Relaxed point defects in AgGaTe2 (I-42d)

Each is one defect in a periodic cell, named by the atoms that it adds and removes. Nearby atoms may have rearranged, and its site needn't be the most stable one. Unless it was free, the lattice is the bulk crystal's, which may come from another functional.

One Ga vacancy (Ag16Ga15Te32), relaxed in r2SCAN:
63
Lattice="-12.7297 0 0 0 -12.7297 0 19.0946 19.0946 12.1304" pbc="T T T"
Ga -9.569 -9.567 0.003
Ag 0 -6.365 0
Ga -3.16 -3.163 0.003
Ag -6.365 0 0
Ag 0 0 0.039
Te -8.081 -7.953 1.506
Te -1.701 -7.955 1.534
Te -4.648 -4.777 1.506
Te 1.701 -4.775 1.534
Te -8.07 -1.597 1.513
Te -4.66 1.597 1.513
Te -1.696 -1.606 1.555
Te 1.696 1.606 1.555
Ag -6.35 -3.184 3.04
Ag -6.38 3.184 3.04
Ga 3.162 -6.396 3.056
Ga -3.162 -6.333 3.056
Ag 0.135 -3.1 3.117
Ga 3.115 -0.088 3.076
Ga -3.115 0.088 3.076
Ag -0.135 3.1 3.117
Te -4.747 -1.457 4.542
Te 4.747 1.457 4.542
Te 4.752 -4.883 4.554
Te -1.57 -4.843 4.572
Te 1.57 4.843 4.572
Te -4.752 4.883 4.554
Te 1.461 -1.279 4.667
Te -1.461 1.279 4.667
Ag 3.073 -3.118 5.972
Ga 6.365 0 6.049
Ag -3.073 3.118 5.972
Ga 0 6.365 6.082
Ga 6.365 6.365 6.065
Ag 3.118 3.073 6.158
Ag 9.611 9.657 6.158
Te 1.279 1.461 7.464
Te 11.451 11.269 7.464
Te 7.887 1.57 7.558
Te 11.273 4.747 7.588
Te 4.883 4.752 7.577
Te 1.457 7.983 7.588
Te 7.847 7.978 7.577
Te 4.843 11.16 7.558
Ag 9.63 12.594 9.014
Ag 3.1 12.865 9.014
Ga 12.818 3.115 9.054
Ga 6.396 3.162 9.074
Ag 3.184 6.38 9.09
Ag 9.546 6.35 9.09
Ga 6.333 9.568 9.074
Ga 12.642 9.615 9.054
Te 7.953 4.648 10.624
Te 14.327 4.66 10.618
Te 4.777 8.081 10.624
Te 11.133 8.07 10.618
Te 7.955 11.029 10.596
Te 14.335 11.033 10.575
Te 4.775 14.431 10.596
Te 11.124 14.426 10.575
Ga 15.892 9.569 12.128
Ag 12.73 12.73 12.091
Ga 9.567 15.89 12.128
